Relaxed structures from a DFT study of V on Rh's site at the top of the slip by 1/6[11-2] on (111) in Rh (Fm-3m)

They can include metastable forms and reference structures, such as a clean host or a free molecule. Learned potentials proposed many of the starting structures, and made any amorphous part.

A guest at one site (Rh119V), relaxed in r2SCAN with the slip held:
120
Lattice="8.0634 -4.6554 0 0 9.3109 0 -0.5913 1.2104 22.0072" pbc="T T T"
Rh 5.376 -1.553 1.065
Rh 1.345 0.776 1.067
Rh 4.031 0.776 1.07
Rh 6.719 0.776 1.066
Rh -0.003 3.105 1.07
Rh 2.688 3.103 1.068
Rh 5.378 3.105 1.071
Rh 1.344 5.431 1.066
Rh 4.031 5.431 1.065
Rh 6.72 5.431 1.066
Rh 0 7.759 1.065
Rh 2.688 7.757 1.071
Rh 4.031 -0.775 3.262
Rh 6.72 -0.776 3.263
Rh 0.001 1.552 3.261
Rh 2.688 1.552 3.272
Rh 5.374 1.552 3.263
Rh 1.345 3.879 3.262
Rh 4.031 3.879 3.263
Rh 6.717 3.878 3.262
Rh 0 6.207 3.263
Rh 2.688 6.208 3.263
Rh 5.376 6.207 3.263
Rh 1.345 8.536 3.261
Rh 5.384 -0.004 5.444
Rh 2.688 4.666 5.444
Rh -0.012 9.303 5.436
Rh 6.724 -2.332 5.462
Rh 2.689 0.002 5.465
Rh 1.347 2.327 5.465
Rh 4.031 2.327 5.468
Rh 6.716 2.325 5.465
Rh 0.002 4.656 5.462
Rh 5.372 4.654 5.465
Rh 1.343 6.989 5.461
Rh 4.033 6.986 5.462
Rh -0.004 3.107 7.648
Rh 2.689 7.755 7.649
Rh 5.377 -1.55 7.654
Rh 1.364 0.787 7.672
Rh 4.01 0.787 7.687
Rh 6.714 0.775 7.659
Rh 2.686 3.08 7.686
Rh 5.378 3.105 7.661
Rh 1.347 5.432 7.653
Rh 4.028 5.426 7.659
Rh 6.726 5.429 7.655
Rh 0.002 7.765 7.656
Rh 4.017 -0.763 9.822
Rh 6.719 -0.779 9.835
V 2.675 1.544 9.836
Rh 0.047 1.563 9.826
Rh 5.337 1.553 9.837
Rh 4.012 3.845 9.837
Rh 1.347 3.861 9.819
Rh 6.727 3.883 9.844
Rh -0.004 6.213 9.839
Rh 2.685 6.209 9.835
Rh 5.379 6.201 9.839
Rh 1.375 8.57 9.826
Rh 4.777 -1.888 12.106
Rh 7.468 -1.894 12.113
Rh 0.75 0.433 12.109
Rh 3.443 0.448 12.063
Rh 6.128 0.435 12.111
Rh 2.11 2.758 12.06
Rh 4.786 2.763 12.122
Rh 7.47 2.763 12.117
Rh 0.754 5.082 12.106
Rh 3.442 5.089 12.111
Rh 6.127 5.088 12.117
Rh 2.093 7.414 12.112
Rh 7.476 -3.442 14.294
Rh 3.438 -1.122 14.302
Rh 6.125 -1.116 14.293
Rh 2.099 1.212 14.277
Rh 4.782 1.211 14.294
Rh 7.472 1.21 14.294
Rh 0.748 3.539 14.302
Rh 3.438 3.535 14.294
Rh 6.132 3.54 14.3
Rh 2.096 5.862 14.293
Rh 4.785 5.866 14.295
Rh 0.757 8.195 14.294
Rh 6.128 -2.668 16.487
Rh 2.096 -0.339 16.486
Rh 4.784 -0.341 16.486
Rh 7.472 -0.342 16.487
Rh 0.754 1.985 16.485
Rh 3.439 1.986 16.481
Rh 6.128 1.988 16.488
Rh 2.097 4.313 16.486
Rh 4.785 4.314 16.488
Rh 7.473 4.315 16.488
Rh 0.753 6.641 16.487
Rh 3.439 6.642 16.486
Rh 4.784 -1.894 18.684
Rh 7.472 -1.894 18.684
Rh 0.753 0.435 18.684
Rh 3.441 0.434 18.683
Rh 6.13 0.433 18.681
Rh 2.097 2.762 18.68
Rh 4.783 2.762 18.683
Rh 7.472 2.762 18.683
Rh 0.753 5.09 18.684
Rh 3.44 5.092 18.68
Rh 6.127 5.09 18.683
Rh 2.096 7.419 18.684
Rh 7.472 -3.445 20.878
Rh 3.44 -1.117 20.879
Rh 6.129 -1.117 20.878
Rh 2.097 1.211 20.879
Rh 4.784 1.211 20.879
Rh 7.471 1.21 20.879
Rh 0.754 3.538 20.88
Rh 3.439 3.537 20.879
Rh 6.128 3.538 20.879
Rh 2.097 5.866 20.878
Rh 4.784 5.865 20.879
Rh 0.753 8.194 20.879

A guest at one site (Rh119V), relaxed in r2SCAN with the slip held:
120
Lattice="8.0634 -4.6554 0 0 9.3109 0 -0.5913 1.2104 22.0072" pbc="T T T"
Rh 5.375 -1.552 1.068
Rh 1.344 0.776 1.074
Rh 4.031 0.777 1.066
Rh 6.719 0.776 1.068
Rh 0 3.103 1.066
Rh 2.687 3.103 1.066
Rh 5.376 3.104 1.07
Rh 1.344 5.432 1.068
Rh 4.032 5.431 1.068
Rh 6.72 5.431 1.065
Rh 0.001 7.759 1.065
Rh 2.687 7.759 1.067
Rh 4.039 -0.78 3.249
Rh 1.344 3.888 3.248
Rh 6.712 3.875 3.248
Rh 6.724 -0.778 3.266
Rh 5.372 1.549 3.266
Rh 0.003 1.551 3.269
Rh 2.685 1.55 3.271
Rh 4.027 3.877 3.266
Rh 0 6.211 3.266
Rh 2.689 6.212 3.266
Rh 5.378 6.205 3.266
Rh 1.344 8.538 3.269
Rh 6.718 -2.327 5.461
Rh 2.669 0.011 5.486
Rh 5.375 -0.001 5.461
Rh 1.345 2.307 5.486
Rh 4.033 2.328 5.462
Rh 6.719 2.33 5.462
Rh 0.003 4.655 5.462
Rh 2.686 4.655 5.462
Rh 5.377 4.654 5.461
Rh 1.344 6.982 5.462
Rh 4.032 6.987 5.462
Rh 0.016 9.319 5.479
Rh 5.374 -1.551 7.649
Rh 0.016 3.073 7.649
Rh 5.375 3.104 7.648
Rh 1.344 5.429 7.649
Rh 6.76 5.431 7.646
Rh 0.02 7.794 7.648
V 1.353 0.783 7.695
Rh 3.989 0.774 7.651
Rh 6.72 0.777 7.651
Rh 2.665 3.067 7.651
Rh 4.032 5.43 7.651
Rh 2.67 7.788 7.65
Rh 4.031 -0.78 9.833
Rh 6.715 -0.777 9.826
Rh 0.011 1.532 9.803
Rh 2.688 1.552 9.814
Rh 5.378 1.555 9.828
Rh 1.34 3.881 9.832
Rh 4.036 3.88 9.828
Rh 6.719 3.88 9.829
Rh 0.005 6.206 9.828
Rh 2.685 6.204 9.826
Rh 5.377 6.213 9.828
Rh 1.332 8.554 9.803
Rh 4.784 -1.894 12.112
Rh 7.472 -1.883 12.12
Rh 0.754 0.436 12.101
Rh 3.438 0.434 12.109
Rh 6.125 0.436 12.11
Rh 2.095 2.76 12.109
Rh 4.781 2.76 12.114
Rh 7.473 2.763 12.107
Rh 0.752 5.09 12.112
Rh 3.44 5.087 12.11
Rh 6.129 5.09 12.107
Rh 2.106 7.411 12.12
Rh 7.473 -3.446 14.291
Rh 3.442 -1.118 14.301
Rh 6.129 -1.117 14.294
Rh 2.095 1.209 14.291
Rh 4.784 1.211 14.296
Rh 7.47 1.212 14.294
Rh 0.753 3.54 14.3
Rh 3.44 3.537 14.296
Rh 6.129 3.539 14.295
Rh 2.097 5.867 14.293
Rh 4.785 5.864 14.294
Rh 0.752 8.194 14.291
Rh 6.128 -2.67 16.487
Rh 2.096 -0.341 16.488
Rh 4.785 -0.341 16.486
Rh 7.473 -0.342 16.487
Rh 0.753 1.985 16.486
Rh 3.44 1.987 16.486
Rh 6.128 1.986 16.488
Rh 2.096 4.315 16.485
Rh 4.785 4.314 16.489
Rh 7.472 4.314 16.486
Rh 0.752 6.643 16.487
Rh 3.44 6.642 16.487
Rh 4.785 -1.893 18.684
Rh 7.473 -1.893 18.684
Rh 0.752 0.436 18.683
Rh 3.439 0.435 18.684
Rh 6.129 0.434 18.684
Rh 2.096 2.761 18.684
Rh 4.783 2.762 18.684
Rh 7.473 2.763 18.684
Rh 0.753 5.09 18.683
Rh 3.441 5.089 18.684
Rh 6.128 5.09 18.683
Rh 2.097 7.418 18.685
Rh 7.473 -3.445 20.879
Rh 3.44 -1.117 20.878
Rh 6.126 -1.116 20.882
Rh 2.095 1.211 20.881
Rh 4.784 1.211 20.878
Rh 7.472 1.21 20.878
Rh 0.753 3.538 20.88
Rh 3.442 3.538 20.883
Rh 6.128 3.539 20.879
Rh 2.096 5.866 20.878
Rh 4.784 5.866 20.878
Rh 0.753 8.191 20.882

A guest at one site (Rh119V), relaxed in r2SCAN with the slip held:
120
Lattice="8.0634 -4.6554 0 0 9.3109 0 -0.5913 1.2104 22.0072" pbc="T T T"
Rh 5.379 -1.555 1.07
Rh 1.344 0.778 1.074
Rh 4.04 0.771 1.053
Rh 6.724 0.774 1.071
Rh 0.002 3.102 1.073
Rh 2.686 3.102 1.074
Rh 5.372 3.1 1.07
Rh 1.344 5.441 1.052
Rh 4.027 5.43 1.071
Rh 6.711 5.426 1.053
Rh -0.001 7.764 1.07
Rh 2.689 7.764 1.071
Rh 4.032 -0.773 3.266
Rh 6.718 -0.775 3.265
Rh 0.017 1.562 3.289
Rh 2.67 1.562 3.29
Rh 5.374 1.55 3.266
Rh 1.344 3.86 3.288
Rh 4.033 3.88 3.265
Rh 6.72 3.882 3.266
Rh 0.003 6.206 3.266
Rh 2.685 6.206 3.266
Rh 5.377 6.206 3.266
Rh 1.344 8.534 3.266
Rh 6.757 -2.328 5.457
Rh 2.67 0.034 5.458
Rh 5.376 0 5.458
V 1.342 2.326 5.456
Rh 3.995 2.328 5.458
Rh 6.72 2.328 5.457
Rh 0.02 4.622 5.457
Rh 2.669 4.623 5.457
Rh 5.375 4.655 5.457
Rh 1.344 6.984 5.458
Rh 4.032 6.983 5.457
Rh 0.018 9.344 5.458
Rh 5.378 -1.55 7.645
Rh 1.343 0.797 7.623
Rh 4.033 0.776 7.646
Rh 6.721 0.772 7.645
Rh 0.019 3.092 7.622
Rh 2.667 3.092 7.618
Rh 5.374 3.105 7.645
Rh 1.344 5.433 7.645
Rh 4.032 5.428 7.645
Rh 6.718 5.431 7.646
Rh 0.003 7.761 7.645
Rh 2.685 7.762 7.645
Rh 4.028 -0.775 9.829
Rh 6.715 -0.77 9.849
Rh -0.003 1.55 9.828
Rh 2.686 1.556 9.824
Rh 5.374 1.556 9.831
Rh 1.346 3.877 9.824
Rh 4.036 3.881 9.849
Rh 6.722 3.881 9.828
Rh -0.001 6.203 9.828
Rh 2.69 6.203 9.83
Rh 5.377 6.209 9.828
Rh 1.348 8.528 9.849
Rh 4.786 -1.894 12.111
Rh 7.474 -1.893 12.113
Rh 0.754 0.436 12.113
Rh 3.441 0.434 12.112
Rh 6.126 0.433 12.113
Rh 2.096 2.761 12.106
Rh 4.784 2.762 12.117
Rh 7.472 2.763 12.11
Rh 0.753 5.091 12.111
Rh 3.44 5.09 12.117
Rh 6.129 5.09 12.11
Rh 2.094 7.417 12.112
Rh 7.472 -3.445 14.296
Rh 3.44 -1.118 14.295
Rh 6.128 -1.118 14.297
Rh 2.097 1.211 14.296
Rh 4.784 1.211 14.297
Rh 7.472 1.21 14.295
Rh 0.754 3.538 14.294
Rh 3.44 3.538 14.297
Rh 6.129 3.539 14.297
Rh 2.096 5.866 14.295
Rh 4.785 5.866 14.297
Rh 0.752 8.194 14.298
Rh 6.129 -2.669 16.489
Rh 2.097 -0.341 16.489
Rh 4.785 -0.341 16.489
Rh 7.473 -0.342 16.488
Rh 0.753 1.987 16.488
Rh 3.439 1.987 16.489
Rh 6.128 1.986 16.488
Rh 2.096 4.313 16.489
Rh 4.784 4.314 16.489
Rh 7.473 4.315 16.489
Rh 0.752 6.641 16.488
Rh 3.44 6.641 16.488
Rh 4.784 -1.894 18.683
Rh 7.472 -1.893 18.685
Rh 0.753 0.432 18.688
Rh 3.44 0.435 18.684
Rh 6.127 0.435 18.687
Rh 2.096 2.763 18.686
Rh 4.784 2.762 18.683
Rh 7.472 2.762 18.683
Rh 0.753 5.09 18.685
Rh 3.442 5.091 18.688
Rh 6.128 5.09 18.684
Rh 2.096 7.418 18.683
Rh 7.472 -3.445 20.878
Rh 3.44 -1.118 20.88
Rh 6.129 -1.118 20.878
Rh 2.096 1.211 20.878
Rh 4.786 1.21 20.88
Rh 7.473 1.21 20.878
Rh 0.753 3.538 20.886
Rh 3.44 3.538 20.879
Rh 6.128 3.538 20.881
Rh 2.096 5.865 20.879
Rh 4.784 5.866 20.881
Rh 0.753 8.195 20.88

A guest at one site (Rh119V), relaxed in r2SCAN with the slip held:
120
Lattice="8.0634 -4.6554 0 0 9.3109 0 -0.5913 1.2104 22.0072" pbc="T T T"
Rh 5.376 -1.549 1.071
Rh 1.362 0.786 1.095
Rh 4.014 0.786 1.095
Rh 6.717 0.774 1.071
Rh -0.001 3.104 1.07
Rh 2.688 3.084 1.094
Rh 5.377 3.104 1.07
Rh 1.347 5.43 1.071
Rh 4.029 5.43 1.071
Rh 6.721 5.43 1.071
Rh 0 7.762 1.071
Rh 2.688 7.758 1.07
Rh 6.72 -0.776 3.262
Rh 4.012 -0.742 3.263
Rh 0.036 1.552 3.261
V 2.687 1.551 3.26
Rh 5.339 1.552 3.263
Rh 1.363 3.846 3.261
Rh 4.013 3.846 3.261
Rh 6.72 3.879 3.262
Rh 0.001 6.207 3.262
Rh 2.688 6.207 3.262
Rh 5.375 6.207 3.262
Rh 1.363 8.568 3.262
Rh 2.688 0.019 5.43
Rh 1.362 2.318 5.429
Rh 4.013 2.317 5.43
Rh 6.722 -2.326 5.453
Rh 5.377 -0.001 5.454
Rh 6.717 2.329 5.454
Rh 0 4.653 5.453
Rh 2.688 4.657 5.453
Rh 5.375 4.652 5.453
Rh 1.346 6.985 5.453
Rh 4.03 6.985 5.454
Rh -0.001 9.311 5.454
Rh 5.371 -1.55 7.645
Rh 1.347 0.778 7.642
Rh 4.028 0.777 7.642
Rh 6.716 0.779 7.646
Rh 2.687 3.101 7.641
Rh 1.343 5.427 7.645
Rh 4.032 5.426 7.645
Rh 6.723 5.435 7.645
Rh 0.005 7.761 7.646
Rh -0.009 3.107 7.663
Rh 5.386 3.109 7.663
Rh 2.687 7.749 7.664
Rh 4.033 -0.776 9.834
Rh 6.722 -0.774 9.833
Rh 0 1.55 9.835
Rh 2.688 1.552 9.825
Rh 5.374 1.551 9.833
Rh 1.345 3.88 9.832
Rh 4.03 3.878 9.833
Rh 6.717 3.878 9.831
Rh 0 6.208 9.832
Rh 2.69 6.207 9.831
Rh 5.376 6.207 9.832
Rh 1.343 8.536 9.835
Rh 4.784 -1.893 12.114
Rh 7.472 -1.894 12.114
Rh 0.753 0.435 12.114
Rh 3.44 0.435 12.112
Rh 6.128 0.433 12.111
Rh 2.097 2.761 12.109
Rh 4.785 2.762 12.113
Rh 7.472 2.763 12.113
Rh 0.753 5.09 12.113
Rh 3.44 5.091 12.11
Rh 6.129 5.09 12.114
Rh 2.096 7.418 12.115
Rh 7.472 -3.444 14.297
Rh 3.44 -1.117 14.298
Rh 6.128 -1.117 14.298
Rh 2.097 1.211 14.297
Rh 4.783 1.211 14.297
Rh 7.471 1.21 14.296
Rh 0.754 3.538 14.297
Rh 3.439 3.537 14.296
Rh 6.128 3.538 14.297
Rh 2.097 5.865 14.296
Rh 4.784 5.865 14.297
Rh 0.753 8.194 14.298
Rh 6.128 -2.669 16.488
Rh 2.097 -0.344 16.492
Rh 4.784 -0.341 16.488
Rh 7.47 -0.341 16.491
Rh 0.753 1.986 16.489
Rh 3.439 1.987 16.49
Rh 6.128 1.986 16.488
Rh 2.097 4.314 16.49
Rh 4.786 4.315 16.492
Rh 7.472 4.314 16.488
Rh 0.753 6.642 16.488
Rh 3.44 6.641 16.488
Rh 4.784 -1.893 18.685
Rh 7.473 -1.894 18.683
Rh 0.753 0.435 18.684
Rh 3.44 0.435 18.683
Rh 6.13 0.434 18.685
Rh 2.097 2.763 18.691
Rh 4.784 2.762 18.683
Rh 7.472 2.762 18.686
Rh 0.753 5.089 18.683
Rh 3.44 5.089 18.684
Rh 6.127 5.09 18.685
Rh 2.097 7.419 18.685
Rh 7.464 -3.45 20.865
Rh 3.441 -1.112 20.883
Rh 6.132 -1.121 20.883
Rh 2.096 1.213 20.887
Rh 4.793 1.206 20.865
Rh 7.476 1.209 20.883
Rh 0.755 3.537 20.886
Rh 3.438 3.537 20.886
Rh 6.125 3.535 20.883
Rh 2.097 5.876 20.865
Rh 4.779 5.864 20.883
Rh 0.752 8.198 20.883

A guest at one site (Rh119V), relaxed in r2SCAN with the slip held:
120
Lattice="8.0634 -4.6554 0 0 9.3109 0 -0.5913 1.2104 22.0072" pbc="T T T"
Rh 5.376 -1.551 1.067
V 1.344 0.775 1.066
Rh 3.994 0.776 1.068
Rh 6.72 0.776 1.066
Rh 0.019 3.071 1.065
Rh 2.668 3.07 1.067
Rh 5.376 3.104 1.067
Rh 1.344 5.431 1.067
Rh 4.031 5.431 1.067
Rh 6.757 5.432 1.066
Rh 0.019 7.793 1.067
Rh 2.67 7.792 1.068
Rh 0.018 1.542 3.234
Rh 2.671 1.542 3.236
Rh 1.344 8.555 3.234
Rh 4.033 -0.777 3.259
Rh 6.719 -0.779 3.257
Rh 5.374 1.553 3.258
Rh 1.343 3.881 3.258
Rh 4.032 3.876 3.257
Rh 6.718 3.879 3.258
Rh 0.003 6.209 3.257
Rh 2.685 6.208 3.257
Rh 5.378 6.209 3.257
Rh 6.712 -2.323 5.471
Rh 2.685 0.001 5.451
Rh 5.372 0.003 5.454
Rh 1.344 2.325 5.45
Rh 4.04 2.332 5.472
Rh 6.724 2.329 5.454
Rh -0.001 4.651 5.454
Rh 2.689 4.651 5.454
Rh 5.379 4.659 5.454
Rh 1.344 6.973 5.472
Rh 4.027 6.985 5.454
Rh 0.002 9.312 5.45
Rh 5.374 -1.551 7.648
Rh 1.344 0.776 7.642
Rh 6.72 0.776 7.648
Rh 0 3.103 7.649
Rh 5.377 3.104 7.648
Rh 1.344 5.43 7.649
Rh 4.032 5.431 7.648
Rh 6.72 5.431 7.649
Rh 0 7.76 7.649
Rh 2.687 7.76 7.65
Rh 4.032 0.776 7.651
Rh 2.688 3.103 7.65
Rh 4.032 -0.778 9.83
Rh 6.72 -0.776 9.834
Rh 0.001 1.552 9.83
Rh 2.687 1.551 9.831
Rh 5.375 1.552 9.835
Rh 1.342 3.88 9.829
Rh 4.031 3.879 9.834
Rh 6.719 3.88 9.829
Rh 0.001 6.208 9.834
Rh 2.688 6.208 9.835
Rh 5.377 6.207 9.834
Rh 1.344 8.536 9.831
Rh 4.785 -1.893 12.113
Rh 7.473 -1.894 12.113
Rh 0.752 0.435 12.112
Rh 3.44 0.436 12.113
Rh 6.128 0.434 12.113
Rh 2.098 2.762 12.113
Rh 4.783 2.762 12.114
Rh 7.473 2.763 12.113
Rh 0.752 5.089 12.112
Rh 3.439 5.089 12.113
Rh 6.129 5.09 12.113
Rh 2.097 7.418 12.114
Rh 7.473 -3.445 14.297
Rh 3.44 -1.117 14.296
Rh 6.126 -1.116 14.3
Rh 2.096 1.211 14.298
Rh 4.785 1.211 14.297
Rh 7.472 1.21 14.296
Rh 0.753 3.538 14.297
Rh 3.443 3.54 14.302
Rh 6.128 3.538 14.296
Rh 2.096 5.865 14.296
Rh 4.784 5.866 14.296
Rh 0.753 8.191 14.3
Rh 6.129 -2.67 16.487
Rh 2.096 -0.341 16.488
Rh 4.785 -0.341 16.489
Rh 7.473 -0.342 16.487
Rh 0.753 1.986 16.495
Rh 3.439 1.986 16.488
Rh 6.128 1.986 16.49
Rh 2.096 4.313 16.488
Rh 4.784 4.314 16.49
Rh 7.473 4.314 16.487
Rh 0.753 6.643 16.489
Rh 3.44 6.642 16.489
Rh 4.788 -1.897 18.687
Rh 7.474 -1.895 18.69
Rh 0.753 0.437 18.691
Rh 3.449 0.43 18.67
Rh 6.133 0.433 18.688
Rh 2.094 2.761 18.692
Rh 4.781 2.759 18.688
Rh 7.471 2.767 18.688
Rh 0.752 5.1 18.67
Rh 3.436 5.088 18.688
Rh 6.119 5.085 18.67
Rh 2.097 7.423 18.688
Rh 7.49 -3.435 20.907
Rh 3.44 -1.115 20.884
Rh 6.127 -1.117 20.882
Rh 2.079 1.221 20.907
Rh 4.782 1.209 20.884
Rh 7.475 1.209 20.883
Rh 0.753 3.518 20.907
Rh 3.442 3.539 20.883
Rh 6.128 3.541 20.883
Rh 2.093 5.864 20.884
Rh 4.786 5.864 20.883
Rh 0.753 8.192 20.883
